Relaxed surfaces of Hf2Ge (I4/mcm)

Miller indices refer to the conventional cell with roughly a = 6.6 Å, c = 5.3 Å. A slab's termination, or an adsorbate's site, needn't be the most stable one. Unless it was free, the lattice is the bulk crystal's, which may come from another functional.

A (100) slab (6 Ge and 12 Hf atoms), relaxed in RPBE:
18
Lattice="5.3594 0 0 0 6.6795 0 0 0 23.7571" pbc="T T F"
Hf 0 2.256 7.699
Hf 2.68 4.424 7.699
Ge 1.34 0 8.453
Ge 4.02 0 8.453
Hf 2.68 2.285 9.6
Hf 0 4.395 9.6
Hf 0 1.037 10.817
Hf 2.68 5.642 10.817
Ge 1.34 3.34 11.879
Ge 4.02 3.34 11.879
Hf 2.68 1.037 12.94
Hf 0 5.642 12.94
Hf 0 2.285 14.157
Hf 2.68 4.395 14.157
Ge 1.34 0 15.304
Ge 4.02 0 15.304
Hf 2.68 2.256 16.058
Hf 0 4.424 16.058

A (100) slab with CO added as an adsorbate (1 C, 12 Ge, 24 Hf and 1 O atoms), relaxed in RPBE with the first 20 atoms held:
38
Lattice="5.3594 6.6795 0 -5.3594 6.6795 0 0 0 23.7571" pbc="T T F"
Hf 0 2.256 6.449
Hf -2.68 4.424 6.449
Hf 2.68 4.424 6.449
Hf 0 8.935 6.449
Ge -4.02 6.679 7.203
Ge -1.34 6.679 7.203
Ge 1.34 6.679 7.203
Ge 4.02 6.679 7.203
Hf 0 4.395 8.35
Hf -2.68 8.964 8.35
Hf 2.68 8.964 8.35
Hf 0 11.074 8.35
Hf 0 1.037 9.567
Hf -2.68 5.642 9.567
Hf 2.68 5.642 9.567
Hf 0 7.716 9.567
Ge -1.34 3.34 10.629
Ge 1.34 3.34 10.629
Ge -1.34 10.019 10.629
Ge 1.34 10.019 10.629
Hf 0.009 5.648 11.707
Hf -2.667 7.689 11.733
Hf 2.677 7.729 11.663
Hf -0.022 12.322 11.676
Hf 0.006 2.309 12.914
Hf -2.675 4.389 12.896
Hf 2.669 4.372 12.904
Hf 0.004 8.975 12.914
Ge -4.07 6.574 14
Ge 1.348 6.761 13.977
Ge 4.016 6.771 13.984
Ge -1.294 6.589 14.105
Hf 2.678 8.959 14.82
Hf -2.761 8.787 14.909
Hf -0.371 11.114 14.941
Hf 0.406 4.424 14.954
C 2.873 4.212 15.388
O 1.852 3.653 16.283

A (100) slab (12 Ge and 24 Hf atoms), relaxed in RPBE with the first 20 atoms held:
36
Lattice="5.3594 6.6795 0 -5.3594 6.6795 0 0 0 23.7571" pbc="T T F"
Hf 0 2.256 6.449
Hf -2.68 4.424 6.449
Hf 2.68 4.424 6.449
Hf 0 8.935 6.449
Ge -4.02 6.679 7.203
Ge -1.34 6.679 7.203
Ge 1.34 6.679 7.203
Ge 4.02 6.679 7.203
Hf 0 4.395 8.35
Hf -2.68 8.964 8.35
Hf 2.68 8.964 8.35
Hf 0 11.074 8.35
Hf 0 1.037 9.567
Hf -2.68 5.642 9.567
Hf 2.68 5.642 9.567
Hf 0 7.716 9.567
Ge -1.34 3.34 10.629
Ge 1.34 3.34 10.629
Ge -1.34 10.019 10.629
Ge 1.34 10.019 10.629
Hf -0.001 5.644 11.7
Hf -2.682 7.716 11.699
Hf 2.679 7.714 11.7
Hf 0.001 12.323 11.7
Hf 0.003 2.289 12.913
Hf -2.677 4.389 12.912
Hf 2.681 4.391 12.91
Hf 0.005 8.968 12.912
Ge -1.34 6.679 14.047
Ge 4.02 6.68 14.047
Ge -4.016 6.679 14.051
Ge 1.342 6.679 14.051
Hf 0.002 4.432 14.816
Hf -2.686 8.928 14.815
Hf 2.674 8.928 14.819
Hf 0.006 11.111 14.816
